Relaxed surfaces of La4Co3O9 (Pnma)

Miller indices refer to the conventional cell with roughly a = 5.5 Å, b = 28.5 Å, c = 5.7 Å. A slab's termination, or an adsorbate's site, needn't be the most stable one. Unless it was free, the lattice is the bulk crystal's, which may come from another functional.

A (100) slab (24 Co, 32 La and 72 O atoms), relaxed in r2SCAN+U:
128
Lattice="5.6997 0 0 0 28.3974 0 0 0 26.503" pbc="T T F"
O 3.83 2.986 7.984
O 3.787 11.204 7.984
O 4.804 17.452 8.132
O 4.799 25.138 8.132
Co 5.562 2.899 8.97
Co 5.543 11.261 8.974
O 5.052 21.295 9.041
La 3.08 4.841 9.145
Co 3.04 17.459 9.115
Co 3.039 25.125 9.113
La 2.793 1.314 9.249
Co 0.274 7.145 9.195
La 3.046 9.365 9.153
La 2.78 12.886 9.248
O 0.341 0.914 9.286
O 5.363 8.891 9.339
O 0.329 13.276 9.274
La 5.561 15.609 9.254
La 0.091 19.167 9.347
La 0.089 23.421 9.346
La 5.561 26.978 9.255
O 5.341 5.412 9.407
O 2.197 7.098 9.379
O 3.232 15.17 9.426
O 2.463 19.473 9.44
O 2.463 23.117 9.436
O 3.238 27.432 9.431
Co 3.165 21.294 9.556
O 1.543 3.304 10.053
O 1.533 10.902 10.086
O 1.364 17.11 10.299
O 1.363 25.479 10.293
O 4.375 2.929 10.605
O 4.364 11.291 10.611
O 4.172 17.563 10.78
O 4.172 25.031 10.778
Co 2.448 7.096 11.477
O 3.457 21.296 11.664
O 2.488 0.903 11.794
Co 2.789 3.096 11.793
La 5.548 4.881 11.809
O 3.179 5.314 11.783
O 3.193 8.88 11.765
La 5.552 9.332 11.804
Co 2.789 11.112 11.802
O 2.479 13.304 11.798
La 0.065 1.378 11.881
La 0.067 12.823 11.883
O 5.364 15.121 11.948
La 2.941 15.619 11.853
Co 0.048 17.335 11.936
O 0.419 19.522 11.929
O 0.414 23.069 11.926
Co 0.048 25.261 11.933
La 2.943 26.977 11.856
O 5.368 27.473 11.945
La 2.761 19.096 11.982
La 2.76 23.496 11.979
O 0.598 7.107 12.226
Co 5.361 21.294 12.242
O 1.226 3.307 12.982
O 1.229 10.884 12.991
O 1.591 17.143 13.178
O 1.59 25.451 13.171
O 4.106 2.944 13.325
O 4.109 11.252 13.327
O 4.47 17.519 13.518
O 4.467 25.084 13.515
Co 0.339 7.102 14.269
O 5.093 21.291 14.279
La 2.936 4.898 14.52
La 2.937 9.304 14.521
O 0.326 0.923 14.561
La 2.752 1.416 14.642
Co 5.647 3.134 14.566
O 5.284 5.327 14.572
O 5.283 8.874 14.572
Co 5.65 11.068 14.571
O 0.332 13.277 14.566
La 5.631 15.578 14.62
La 5.628 27.018 14.615
La 2.756 12.782 14.653
O 3.217 15.096 14.711
Co 2.908 17.286 14.706
La 0.144 19.069 14.713
O 2.502 19.517 14.741
O 2.511 23.082 14.717
La 0.143 23.518 14.695
Co 2.903 25.295 14.705
O 3.207 27.493 14.7
O 2.248 7.101 14.828
Co 3.243 21.3 15.033
O 1.525 3.367 15.718
O 1.525 10.831 15.726
O 1.331 17.108 15.896
O 1.316 25.471 15.892
O 4.33 2.916 16.203
O 4.332 11.287 16.208
O 4.166 17.497 16.425
O 4.153 25.094 16.439
Co 2.533 7.101 16.94
O 2.46 0.965 17.068
O 3.233 5.279 17.06
O 3.235 8.923 17.064
O 2.462 13.229 17.076
O 3.5 21.298 17.126
O 0.351 22.993 17.098
La 0.13 1.415 17.242
La 5.602 4.972 17.153
La 5.605 9.232 17.155
O 5.362 15.123 17.238
O 0.341 19.517 17.167
O 5.355 27.481 17.22
La 0.133 12.791 17.252
La 2.916 15.511 17.26
Co 5.422 21.259 17.318
La 2.903 27.084 17.25
Co 2.653 3.261 17.384
O 0.644 7.102 17.437
Co 2.656 10.939 17.39
La 2.649 19.031 17.359
La 2.617 23.557 17.357
Co 0.152 17.128 17.536
Co 0.132 25.494 17.53
O 0.892 3.255 18.364
O 0.893 10.95 18.371
O 1.903 17.193 18.521
O 1.871 25.407 18.516

A (100) slab (24 Co, 32 La and 72 O atoms), relaxed in r2SCAN+U:
128
Lattice="5.6997 0 0 0 28.3974 0 0 0 26.503" pbc="T T F"
O 3.861 2.952 7.992
O 3.873 11.254 8.041
O 4.747 17.453 8.189
O 4.716 25.111 8.153
Co 5.549 2.891 8.975
Co 5.593 11.228 9.037
La 3.061 4.83 9.138
O 5.054 21.283 9.077
Co 3.011 25.154 9.135
O 0.311 0.912 9.205
La 2.77 1.297 9.209
Co 0.318 7.132 9.223
La 3.098 9.391 9.181
Co 3.022 17.375 9.167
La 5.544 26.972 9.219
La 2.81 12.901 9.251
O 0.298 13.257 9.265
La 5.572 15.601 9.26
La 0.079 23.415 9.34
O 5.297 5.408 9.356
O 2.251 7.117 9.365
O 5.384 8.916 9.388
O 3.211 15.226 9.396
La 0.083 19.147 9.367
O 2.482 19.434 9.448
O 2.463 23.114 9.429
O 3.212 27.397 9.372
Co 3.155 21.278 9.55
O 1.507 3.278 10.038
O 1.558 10.941 10.088
O 1.372 17.106 10.316
O 1.354 25.472 10.266
O 4.369 2.95 10.599
O 4.375 11.276 10.655
O 4.181 17.547 10.829
O 4.15 25.048 10.793
Co 2.461 7.108 11.473
O 2.478 0.898 11.738
O 3.459 21.291 11.675
La 0.052 1.379 11.849
Co 2.771 3.087 11.771
La 5.537 4.875 11.776
O 3.161 5.308 11.756
O 3.187 8.888 11.799
La 5.549 9.356 11.845
Co 2.793 11.127 11.829
O 2.498 13.316 11.789
La 2.936 26.976 11.82
La 0.075 12.828 11.884
O 5.378 15.114 11.936
La 2.956 15.621 11.873
O 0.398 23.069 11.932
Co 0.047 25.275 11.916
O 5.364 27.481 11.889
Co 0.062 17.312 11.964
La 2.766 19.085 11.98
O 0.415 19.521 11.967
La 2.756 23.495 11.966
O 0.586 7.112 12.167
Co 5.356 21.293 12.264
O 1.199 3.296 12.946
O 1.225 10.92 13.006
O 1.6 25.458 13.142
O 1.615 17.133 13.191
O 4.084 2.937 13.307
O 4.103 11.262 13.363
O 4.48 25.116 13.506
O 4.499 17.483 13.555
Co 0.341 7.101 14.24
O 5.108 21.3 14.339
Co 5.635 3.129 14.538
La 2.932 4.894 14.507
O 5.283 5.326 14.539
La 2.943 9.304 14.544
O 0.317 0.92 14.554
La 2.745 1.425 14.635
O 5.299 8.876 14.573
Co 5.652 11.084 14.595
O 0.335 13.281 14.623
La 5.625 27.023 14.62
La 2.76 12.778 14.69
La 5.645 15.576 14.675
Co 2.924 17.281 14.725
La 0.163 19.064 14.708
O 2.524 19.508 14.741
O 2.516 23.086 14.694
La 0.148 23.542 14.668
Co 2.907 25.319 14.68
O 3.201 27.508 14.715
O 2.243 7.097 14.82
O 3.22 15.093 14.767
Co 3.229 21.301 15.027
O 1.524 3.349 15.669
O 1.544 10.846 15.719
O 1.339 17.141 15.901
O 1.319 25.461 15.852
O 4.323 2.911 16.182
O 4.342 11.282 16.242
O 4.143 25.128 16.426
O 4.17 17.475 16.47
Co 2.541 7.09 16.944
O 2.468 1.009 17.091
La 5.607 4.96 17.133
O 3.221 5.252 17.051
O 3.233 8.924 17.077
O 2.483 13.195 17.14
O 3.436 21.308 17.13
O 0.332 23.058 17.1
La 0.128 1.41 17.237
La 5.618 9.229 17.171
O 0.356 19.538 17.159
O 5.394 27.461 17.235
Co 2.669 3.215 17.329
La 0.148 12.786 17.294
O 5.411 15.138 17.29
La 2.911 15.502 17.302
Co 5.369 21.287 17.266
La 2.596 23.582 17.329
La 2.889 27.098 17.253
O 0.641 7.091 17.411
Co 2.683 10.971 17.375
La 2.625 19.022 17.363
Co 0.13 17.151 17.518
Co 0.105 25.447 17.469
O 0.957 3.262 18.31
O 0.976 10.927 18.356
O 1.841 17.156 18.508
O 1.814 25.451 18.465

A (100) slab with OH added as an adsorbate (24 Co, 1 H, 32 La and 73 O atoms, net moment 3 μB), relaxed in r2SCAN+U with the first 36 atoms held:
130
Lattice="5.6997 0 0 0 28.3974 0 0 0 26.503" pbc="T T F"
O 3.815 2.969 6.719
O 3.814 11.225 6.719
O 4.806 17.482 6.894
O 4.797 25.1 6.89
Co 5.551 2.895 7.708
Co 5.551 11.299 7.708
O 5.044 21.297 7.827
La 3.071 4.828 7.88
La 3.068 9.367 7.88
Co 3.043 17.483 7.879
Co 3.037 25.127 7.89
O 0.337 0.895 8.009
La 2.783 1.297 7.982
La 2.787 12.9 7.981
O 0.339 13.298 8.007
La 5.564 15.627 7.996
La 5.555 26.962 7.991
O 2.264 7.098 8.141
La 0.086 19.178 8.136
La 0.088 23.416 8.134
O 5.303 5.352 8.162
Co 0.325 7.101 8.215
O 5.302 8.85 8.158
O 3.24 15.189 8.17
O 2.458 19.493 8.239
O 2.465 23.115 8.233
O 3.234 27.404 8.176
Co 3.17 21.303 8.365
O 1.53 3.282 8.808
O 1.53 10.915 8.81
O 1.37 17.122 9.061
O 1.353 25.478 9.057
O 4.363 2.888 9.341
O 4.364 11.312 9.342
O 4.184 17.582 9.535
O 4.178 25.03 9.541
Co 2.499 7.093 10.239
O 2.483 0.876 10.528
Co 2.789 3.06 10.538
La 5.541 4.815 10.548
La 5.54 9.373 10.546
Co 2.788 11.131 10.534
O 2.483 13.321 10.53
O 3.486 21.301 10.496
La 0.071 1.354 10.613
O 3.174 5.288 10.559
O 3.172 8.902 10.554
La 0.071 12.84 10.62
La 2.946 15.63 10.601
La 2.942 26.961 10.602
O 5.368 15.13 10.695
Co 0.052 17.333 10.704
O 0.413 23.068 10.742
Co 0.043 25.283 10.684
O 5.358 27.48 10.671
O 0.563 7.094 10.787
La 2.768 19.098 10.77
O 0.415 19.537 10.763
La 2.771 23.504 10.778
Co 5.373 21.306 11.105
O 1.243 3.27 11.743
O 1.238 10.926 11.736
O 1.591 17.135 11.947
O 1.532 25.477 11.98
O 4.115 2.908 12.069
O 4.113 11.274 12.064
O 4.41 25.119 12.196
O 4.463 17.495 12.277
Co 0.329 7.084 12.903
La 2.934 4.868 13.237
O 5.293 8.86 13.249
La 2.934 9.299 13.227
O 5.129 21.328 13.215
O 0.328 0.91 13.34
Co 5.654 3.094 13.315
O 5.295 5.311 13.263
Co 5.65 11.079 13.308
O 0.331 13.28 13.326
La 2.761 1.386 13.41
La 2.755 12.785 13.406
La 5.634 15.576 13.38
O 2.511 23.12 13.419
La 0.155 23.591 13.437
Co 2.892 25.319 13.447
La 5.607 27.017 13.375
O 2.223 7.084 13.496
O 3.217 15.102 13.492
Co 2.913 17.299 13.48
La 0.157 19.062 13.476
O 2.537 19.519 13.486
O 3.201 27.494 13.468
Co 3.199 21.34 13.795
O 1.531 3.336 14.473
O 1.525 10.82 14.459
O 1.327 17.12 14.663
O 1.33 25.501 14.737
O 4.346 2.882 14.967
O 4.336 11.273 14.95
O 4.236 25.103 14.976
O 4.173 17.522 15.218
Co 2.53 7.077 15.631
O 3.243 5.264 15.767
O 3.242 8.892 15.757
O 2.457 13.232 15.826
O 0.415 19.666 15.836
Co 5.39 21.414 15.846
O 2.491 0.917 15.866
La 5.617 4.94 15.875
La 5.616 9.203 15.86
O 3.443 21.39 15.89
O 0.419 23.178 15.872
O 5.424 27.395 15.914
La 0.156 1.365 15.995
La 0.143 12.772 16.003
O 5.357 15.108 15.992
La 2.915 15.524 16.017
Co 2.67 3.248 16.132
Co 2.661 10.898 16.118
La 2.627 19.082 16.126
La 2.941 27.046 16.107
O 0.651 7.075 16.163
La 2.705 23.667 16.224
Co 0.066 25.397 16.168
Co 0.149 17.094 16.301
O 0.9 3.222 17.101
O 0.901 10.907 17.097
O 1.878 17.214 17.276
O 1.582 25.483 17.259
O 4.428 25.224 17.516
H 4.853 25.327 18.373

A (100) slab with OH added as an adsorbate (24 Co, 1 H, 32 La and 73 O atoms, net moment 1 μB), relaxed in r2SCAN+U with the first 36 atoms held:
130
Lattice="5.6997 0 0 0 28.3974 0 0 0 26.503" pbc="T T F"
O 3.815 2.969 6.719
O 3.814 11.225 6.719
O 4.806 17.482 6.894
O 4.797 25.1 6.89
Co 5.551 2.895 7.708
Co 5.551 11.299 7.708
O 5.044 21.297 7.827
La 3.071 4.828 7.88
La 3.068 9.367 7.88
Co 3.043 17.483 7.879
Co 3.037 25.127 7.89
O 0.337 0.895 8.009
La 2.783 1.297 7.982
La 2.787 12.9 7.981
O 0.339 13.298 8.007
La 5.564 15.627 7.996
La 5.555 26.962 7.991
O 2.264 7.098 8.141
La 0.086 19.178 8.136
La 0.088 23.416 8.134
O 5.303 5.352 8.162
Co 0.325 7.101 8.215
O 5.302 8.85 8.158
O 3.24 15.189 8.17
O 2.458 19.493 8.239
O 2.465 23.115 8.233
O 3.234 27.404 8.176
Co 3.17 21.303 8.365
O 1.53 3.282 8.808
O 1.53 10.915 8.81
O 1.37 17.122 9.061
O 1.353 25.478 9.057
O 4.363 2.888 9.341
O 4.364 11.312 9.342
O 4.184 17.582 9.535
O 4.178 25.03 9.541
Co 2.503 7.097 10.238
O 2.487 0.873 10.523
Co 2.79 3.057 10.538
La 5.547 4.819 10.539
La 5.543 9.381 10.545
Co 2.789 11.134 10.533
O 2.484 13.324 10.525
O 3.48 21.305 10.482
La 0.069 1.347 10.622
O 3.176 5.289 10.56
O 3.173 8.906 10.552
La 0.07 12.846 10.619
La 2.947 15.632 10.602
La 2.938 26.971 10.605
O 5.371 15.135 10.688
Co 0.052 17.335 10.696
O 0.415 19.55 10.747
O 0.385 23.098 10.737
La 2.746 23.492 10.747
Co 0.029 25.283 10.705
O 5.364 27.456 10.675
O 0.565 7.099 10.777
La 2.767 19.102 10.769
Co 5.367 21.318 11.099
O 1.236 3.267 11.729
O 1.242 10.933 11.735
O 1.589 17.152 11.941
O 1.527 25.477 12.001
O 4.109 2.899 12.075
O 4.118 11.28 12.06
O 4.354 25.143 12.231
O 4.459 17.508 12.262
Co 0.335 7.097 12.891
La 2.944 4.879 13.224
O 5.307 5.319 13.247
O 5.297 8.869 13.242
La 2.939 9.312 13.227
O 5.126 21.32 13.184
O 0.34 0.908 13.31
Co 5.661 3.106 13.304
Co 5.654 11.092 13.308
O 0.334 13.289 13.326
O 2.56 23.171 13.324
La 2.775 1.378 13.424
La 2.757 12.793 13.401
La 5.631 15.583 13.384
La 5.653 27.024 13.437
O 3.187 27.433 13.434
O 2.228 7.094 13.486
O 3.221 15.101 13.463
Co 2.913 17.295 13.466
La 0.155 19.057 13.463
O 2.519 19.557 13.488
La 0.165 23.554 13.526
Co 2.911 25.288 13.45
Co 3.204 21.377 13.806
O 1.545 3.337 14.458
O 1.527 10.826 14.458
O 1.339 17.107 14.647
O 1.482 25.481 14.687
O 4.342 11.292 14.946
O 4.357 2.912 14.956
O 4.246 25.078 14.954
O 4.17 17.509 15.174
Co 2.54 7.107 15.621
O 3.257 5.296 15.744
O 2.492 0.937 15.835
O 3.25 8.916 15.755
O 2.464 13.234 15.822
O 0.582 22.966 15.799
La 5.633 4.984 15.857
La 5.622 9.235 15.862
O 0.382 19.525 15.875
Co 5.414 21.305 15.898
O 3.476 21.371 15.867
O 5.383 27.523 15.858
La 0.184 1.428 16.003
La 0.143 12.799 16.003
O 5.371 15.135 15.994
La 2.92 15.533 16.017
Co 2.689 3.303 16.121
Co 2.665 10.93 16.115
La 2.652 19.077 16.103
La 2.995 27.063 16.128
O 0.666 7.106 16.162
Co 0.161 17.157 16.284
La 2.759 23.677 16.349
Co 0.115 25.49 16.358
O 0.94 3.305 17.103
O 0.903 10.935 17.098
O 1.916 17.221 17.266
O 1.799 25.549 17.324
O 4.437 24.925 17.676
H 4.608 25.119 18.597

A (100) slab with OH added as an adsorbate (24 Co, 1 H, 32 La and 73 O atoms, net moment 1 μB), relaxed in r2SCAN+U with the first 36 atoms held:
130
Lattice="5.6997 0 0 0 28.3974 0 0 0 26.503" pbc="T T F"
O 3.815 2.969 6.719
O 3.814 11.225 6.719
O 4.806 17.482 6.894
O 4.797 25.1 6.89
Co 5.551 2.895 7.708
Co 5.551 11.299 7.708
O 5.044 21.297 7.827
La 3.071 4.828 7.88
La 3.068 9.367 7.88
Co 3.043 17.483 7.879
Co 3.037 25.127 7.89
O 0.337 0.895 8.009
La 2.783 1.297 7.982
La 2.787 12.9 7.981
O 0.339 13.298 8.007
La 5.564 15.627 7.996
La 5.555 26.962 7.991
O 2.264 7.098 8.141
La 0.086 19.178 8.136
La 0.088 23.416 8.134
O 5.303 5.352 8.162
Co 0.325 7.101 8.215
O 5.302 8.85 8.158
O 3.24 15.189 8.17
O 2.458 19.493 8.239
O 2.465 23.115 8.233
O 3.234 27.404 8.176
Co 3.17 21.303 8.365
O 1.53 3.282 8.808
O 1.53 10.915 8.81
O 1.37 17.122 9.061
O 1.353 25.478 9.057
O 4.363 2.888 9.341
O 4.364 11.312 9.342
O 4.184 17.582 9.535
O 4.178 25.03 9.541
Co 2.498 7.095 10.238
O 2.483 0.877 10.53
Co 2.788 3.061 10.537
La 5.54 4.816 10.545
La 5.539 9.376 10.546
Co 2.787 11.131 10.533
O 2.483 13.321 10.527
O 3.487 21.301 10.498
La 0.07 1.352 10.617
O 3.172 5.289 10.559
O 3.17 8.903 10.552
La 0.07 12.842 10.619
La 2.946 15.629 10.602
La 2.944 26.961 10.601
O 5.369 15.129 10.687
Co 0.051 17.328 10.698
O 0.419 23.068 10.744
Co 0.047 25.274 10.69
O 5.36 27.479 10.68
O 0.561 7.095 10.784
La 2.768 19.099 10.767
O 0.414 19.536 10.76
La 2.772 23.504 10.785
Co 5.375 21.308 11.107
O 1.242 3.273 11.744
O 1.239 10.926 11.736
O 1.587 17.136 11.944
O 1.547 25.481 11.976
O 4.113 2.911 12.068
O 4.114 11.273 12.061
O 4.426 25.114 12.211
O 4.457 17.49 12.268
Co 0.326 7.09 12.898
La 2.93 4.873 13.231
O 5.29 8.863 13.245
La 2.932 9.304 13.228
O 5.13 21.317 13.213
O 0.327 0.911 13.335
Co 5.649 3.103 13.311
O 5.291 5.317 13.261
Co 5.648 11.082 13.308
O 0.329 13.279 13.325
La 2.758 1.39 13.41
La 2.753 12.784 13.403
La 5.629 15.572 13.383
O 2.524 23.121 13.432
La 5.618 27.012 13.378
O 2.218 7.088 13.496
O 3.215 15.093 13.478
Co 2.91 17.288 13.473
La 0.155 19.047 13.461
O 2.528 19.518 13.485
La 0.166 23.583 13.474
Co 2.908 25.32 13.454
O 3.216 27.501 13.48
Co 3.202 21.333 13.789
O 1.521 3.344 14.475
O 1.52 10.818 14.46
O 1.328 17.103 14.655
O 1.384 25.517 14.744
O 4.333 11.278 14.946
O 4.329 2.899 14.962
O 4.276 25.09 14.991
O 4.162 17.504 15.198
Co 2.526 7.093 15.631
O 3.239 5.281 15.765
O 3.24 8.903 15.759
O 2.457 13.224 15.826
O 0.386 19.574 15.85
Co 5.384 21.336 15.848
O 2.468 0.908 15.857
La 5.611 4.967 15.868
La 5.612 9.218 15.863
O 3.437 21.38 15.886
O 0.469 23.052 15.858
O 5.338 27.465 15.938
La 0.143 1.403 15.994
La 0.136 12.781 16.003
O 5.359 15.115 15.995
La 2.912 15.52 16.019
Co 2.661 3.283 16.132
Co 2.657 10.914 16.118
La 2.629 19.066 16.115
La 2.916 27.057 16.078
O 0.651 7.089 16.171
La 2.688 23.638 16.199
Co 0.146 17.121 16.291
Co 0.035 25.483 16.31
O 0.9 3.257 17.104
O 0.894 10.918 17.1
O 1.889 17.21 17.272
O 1.496 25.47 17.34
O 4.196 25.207 17.574
H 4.422 25.309 18.5

A (100) slab with OH added as an adsorbate (24 Co, 1 H, 32 La and 73 O atoms, net moment 1 μB), relaxed in r2SCAN+U with the first 36 atoms held:
130
Lattice="5.6997 0 0 0 28.3974 0 0 0 26.503" pbc="T T F"
O 3.815 2.969 6.719
O 3.814 11.225 6.719
O 4.806 17.482 6.894
O 4.797 25.1 6.89
Co 5.551 2.895 7.708
Co 5.551 11.299 7.708
O 5.044 21.297 7.827
La 3.071 4.828 7.88
La 3.068 9.367 7.88
Co 3.043 17.483 7.879
Co 3.037 25.127 7.89
O 0.337 0.895 8.009
La 2.783 1.297 7.982
La 2.787 12.9 7.981
O 0.339 13.298 8.007
La 5.564 15.627 7.996
La 5.555 26.962 7.991
O 2.264 7.098 8.141
La 0.086 19.178 8.136
La 0.088 23.416 8.134
O 5.303 5.352 8.162
Co 0.325 7.101 8.215
O 5.302 8.85 8.158
O 3.24 15.189 8.17
O 2.458 19.493 8.239
O 2.465 23.115 8.233
O 3.234 27.404 8.176
Co 3.17 21.303 8.365
O 1.53 3.282 8.808
O 1.53 10.915 8.81
O 1.37 17.122 9.061
O 1.353 25.478 9.057
O 4.363 2.888 9.341
O 4.364 11.312 9.342
O 4.184 17.582 9.535
O 4.178 25.03 9.541
Co 2.499 7.097 10.237
O 2.485 0.874 10.533
Co 2.788 3.062 10.536
La 5.541 4.819 10.542
La 5.54 9.377 10.546
Co 2.788 11.13 10.532
O 2.483 13.32 10.525
O 3.485 21.303 10.497
La 0.069 1.354 10.619
O 3.174 5.292 10.557
O 3.171 8.904 10.551
La 0.07 12.84 10.618
La 2.947 15.627 10.602
La 2.941 26.96 10.603
O 5.37 15.128 10.684
Co 0.051 17.323 10.695
Co 0.044 25.283 10.695
O 5.354 27.478 10.672
O 0.562 7.098 10.781
La 2.768 19.097 10.766
O 0.414 19.534 10.755
O 0.417 23.068 10.754
La 2.775 23.506 10.784
Co 5.374 21.302 11.102
O 1.242 3.28 11.74
O 1.242 10.928 11.738
O 1.585 17.137 11.943
O 1.533 25.476 12
O 4.109 2.914 12.068
O 4.116 11.275 12.059
O 4.422 25.123 12.215
O 4.454 17.487 12.261
Co 0.328 7.094 12.895
La 2.933 4.877 13.231
O 5.29 8.865 13.245
La 2.933 9.306 13.229
O 5.129 21.303 13.209
O 0.327 0.922 13.305
Co 5.65 3.111 13.305
O 5.294 5.322 13.256
Co 5.649 11.084 13.308
O 0.33 13.279 13.325
La 2.756 1.394 13.41
La 2.753 12.781 13.401
La 5.628 15.567 13.383
O 2.544 23.132 13.417
La 5.61 27.029 13.39
O 2.219 7.092 13.495
O 3.218 15.088 13.471
Co 2.911 17.28 13.469
La 0.157 19.033 13.454
O 2.525 19.52 13.482
La 0.17 23.567 13.451
Co 2.908 25.319 13.465
O 3.18 27.482 13.49
Co 3.201 21.335 13.786
O 1.523 3.341 14.471
O 1.519 10.818 14.461
O 1.333 17.091 14.652
O 1.334 25.495 14.784
O 4.334 11.282 14.944
O 4.33 2.913 14.953
O 4.265 25.073 15.012
O 4.164 17.496 15.184
Co 2.528 7.1 15.631
O 3.241 5.29 15.759
O 3.242 8.909 15.76
O 2.458 13.221 15.827
Co 5.396 21.298 15.818
O 0.526 22.987 15.811
O 5.322 27.525 15.847
O 2.474 0.921 15.854
La 5.616 4.977 15.867
La 5.613 9.224 15.864
O 0.382 19.531 15.856
O 3.452 21.365 15.879
La 0.151 1.421 15.988
La 0.136 12.784 16.004
O 5.362 15.118 15.998
La 2.914 15.516 16.02
Co 2.666 3.297 16.131
Co 2.658 10.919 16.119
La 2.638 19.057 16.108
La 2.959 27.078 16.082
O 0.655 7.098 16.174
La 2.708 23.622 16.215
Co 0.065 25.429 16.235
Co 0.151 17.13 16.287
O 0.912 3.286 17.108
O 0.895 10.924 17.102
O 1.9 17.207 17.27
O 1.564 25.471 17.306
O 4.409 25.188 17.578
H 4.838 25.214 18.439

A (100) slab with O added as an adsorbate (24 Co, 32 La and 73 O atoms, net moment 2 μB), relaxed in r2SCAN+U with the first 36 atoms held:
129
Lattice="5.6997 0 0 0 28.3974 0 0 0 26.503" pbc="T T F"
O 3.815 2.969 6.719
O 3.814 11.225 6.719
O 4.806 17.482 6.894
O 4.797 25.1 6.89
Co 5.551 2.895 7.708
Co 5.551 11.299 7.708
O 5.044 21.297 7.827
La 3.071 4.828 7.88
La 3.068 9.367 7.88
Co 3.043 17.483 7.879
Co 3.037 25.127 7.89
O 0.337 0.895 8.009
La 2.783 1.297 7.982
La 2.787 12.9 7.981
O 0.339 13.298 8.007
La 5.564 15.627 7.996
La 5.555 26.962 7.991
O 2.264 7.098 8.141
La 0.086 19.178 8.136
La 0.088 23.416 8.134
O 5.303 5.352 8.162
Co 0.325 7.101 8.215
O 5.302 8.85 8.158
O 3.24 15.189 8.17
O 2.458 19.493 8.239
O 2.465 23.115 8.233
O 3.234 27.404 8.176
Co 3.17 21.303 8.365
O 1.53 3.282 8.808
O 1.53 10.915 8.81
O 1.37 17.122 9.061
O 1.353 25.478 9.057
O 4.363 2.888 9.341
O 4.364 11.312 9.342
O 4.184 17.582 9.535
O 4.178 25.03 9.541
Co 2.497 7.106 10.241
O 2.478 0.876 10.529
Co 2.784 3.063 10.534
La 5.538 4.823 10.548
La 5.541 9.387 10.546
Co 2.788 11.148 10.539
O 2.48 13.331 10.526
O 3.475 21.296 10.476
La 0.065 1.351 10.622
O 3.168 5.297 10.556
O 3.172 8.914 10.565
La 0.069 12.851 10.614
La 2.94 15.645 10.601
La 2.938 26.96 10.603
O 5.358 15.124 10.677
Co 0.044 17.34 10.685
O 0.426 19.526 10.732
O 0.419 23.061 10.734
Co 0.046 25.257 10.709
O 5.363 27.462 10.715
O 0.56 7.11 10.786
La 2.775 19.097 10.775
La 2.767 23.491 10.775
Co 5.371 21.289 11.067
O 1.231 3.267 11.733
O 1.238 10.941 11.744
O 1.59 25.444 11.947
O 1.517 17.124 11.999
O 4.106 2.924 12.067
O 4.112 11.307 12.074
O 4.4 17.504 12.178
O 4.457 25.076 12.287
Co 0.324 7.117 12.902
O 5.099 21.27 13.126
La 2.929 4.898 13.224
O 5.291 5.341 13.244
La 2.926 9.339 13.225
O 0.323 0.915 13.335
Co 5.644 3.112 13.309
O 5.291 8.895 13.265
Co 5.652 11.124 13.318
La 2.748 1.404 13.408
La 2.758 12.831 13.417
O 0.327 13.311 13.362
La 5.609 15.616 13.358
Co 2.896 17.27 13.445
La 5.623 27.009 13.383
O 2.221 7.123 13.489
O 3.202 15.11 13.452
La 0.164 19.042 13.479
O 2.525 19.457 13.479
O 2.518 23.049 13.522
La 0.142 23.508 13.481
Co 2.901 25.286 13.487
O 3.205 27.486 13.486
Co 3.221 21.241 13.838
O 1.522 3.383 14.453
O 1.529 10.869 14.474
O 1.306 25.464 14.66
O 1.365 17.098 14.797
O 4.352 17.475 14.87
O 4.33 2.927 14.953
O 4.352 11.327 14.974
O 4.142 25.073 15.226
Co 2.525 7.125 15.622
O 2.448 0.964 15.82
O 3.236 5.312 15.751
O 3.236 8.944 15.766
La 5.61 4.988 15.857
La 5.607 9.252 15.856
O 2.496 13.269 15.889
O 0.455 19.471 15.925
O 3.457 21.184 15.931
O 0.359 22.949 15.858
La 0.131 1.414 16.003
La 0.153 12.827 16.02
O 5.454 15.208 15.959
La 2.9 27.061 16.022
O 5.347 27.478 15.994
Co 2.653 3.297 16.113
O 0.645 7.129 16.15
Co 2.672 10.964 16.126
La 2.886 15.563 16.147
Co 5.407 21.181 16.056
La 2.609 23.504 16.132
Co 5.681 17.146 16.24
La 2.743 18.895 16.244
Co 0.13 25.476 16.301
O 0.893 3.29 17.09
O 0.887 10.994 17.095
O 1.435 17.055 17.321
O 4.244 17.269 17.341
O 1.868 25.371 17.274
